Relaxed surfaces of Ti2Mo2C3 (R-3m)

Miller indices refer to the conventional cell with roughly a = 3.0 Å, c = 29.3 Å. A slab's termination, or an adsorbate's site, needn't be the most stable one. Unless it was free, the lattice is the bulk crystal's, which may come from another functional.

A (10-17) slab (15 C, 10 Mo and 10 Ti atoms), relaxed in r2SCAN:
35
Lattice="3.0284 0 0 -1.5142 11.523 0 0 0 24.0893" pbc="T T F"
C 0 11.516 7.447
C 1.514 3.091 7.548
Ti 0 1.588 7.616
C 1.514 6.193 7.633
Ti 0 4.58 7.722
Mo 1.514 10.141 7.687
Mo 0 7.563 7.9
Mo 1.514 0.03 9.673
C 0 1.476 9.709
Ti 1.514 3.008 9.765
C 0 4.526 9.793
Ti 1.514 6.019 9.932
C 0 7.58 9.908
Mo 1.514 9.062 10.027
Mo 0 1.451 11.843
C 1.514 2.877 11.92
Ti 0 4.429 11.985
C 1.514 5.952 12.045
Ti 0 7.474 12.104
C 1.514 9.026 12.169
Mo 0 10.452 12.247
Mo 1.514 2.841 14.063
C 0 4.324 14.181
Ti 1.514 5.885 14.158
C 0 7.377 14.297
Ti 1.514 8.896 14.325
Mo 0 0.351 14.416
C 0 10.428 14.38
Mo 0 4.34 16.19
Mo 1.514 1.762 16.402
Ti 0 7.324 16.367
C 1.514 5.711 16.456
C 1.514 8.812 16.541
Ti 0 10.315 16.473
C 0 0.388 16.643

A (1 0 -1 10) slab (18 C, 12 Mo and 12 Ti atoms), relaxed in r2SCAN:
42
Lattice="3.0284 0 0 0 13.1056 0 0 0 25.5158" pbc="T T F"
C 1.514 1.282 7.44
Mo 0 2.637 7.483
C 1.514 11.316 7.841
Ti 0 12.792 7.785
C 1.514 8.255 8.236
Ti 0 9.841 8.154
Mo 0 6.928 8.663
Mo 1.514 4.528 9.269
C 0 3.012 9.434
Ti 1.514 1.461 9.711
C 0 13.077 9.839
Ti 1.514 11.573 10.055
C 0 10.067 10.244
Mo 1.514 8.64 10.436
Mo 0 6.24 11.186
C 1.514 4.78 11.325
Ti 0 3.242 11.58
C 1.514 1.745 11.783
Ti 0 0.237 12.007
C 1.514 11.807 12.198
Mo 0 10.387 12.358
Mo 1.514 7.967 13.158
C 0 6.547 13.318
Ti 1.514 5.011 13.509
C 0 3.504 13.733
Ti 1.514 2.006 13.936
C 0 0.469 14.191
Mo 1.514 12.114 14.329
Mo 0 9.714 15.079
C 1.514 8.287 15.272
Ti 0 6.781 15.461
C 1.514 5.277 15.677
Ti 0 3.788 15.804
C 1.514 2.236 16.082
Mo 0 0.72 16.246
Mo 1.514 11.426 16.852
C 0 10.099 17.28
Ti 1.514 8.513 17.362
Ti 1.514 5.562 17.73
C 0 7.038 17.675
Mo 1.514 2.612 18.033
C 0 3.966 18.075
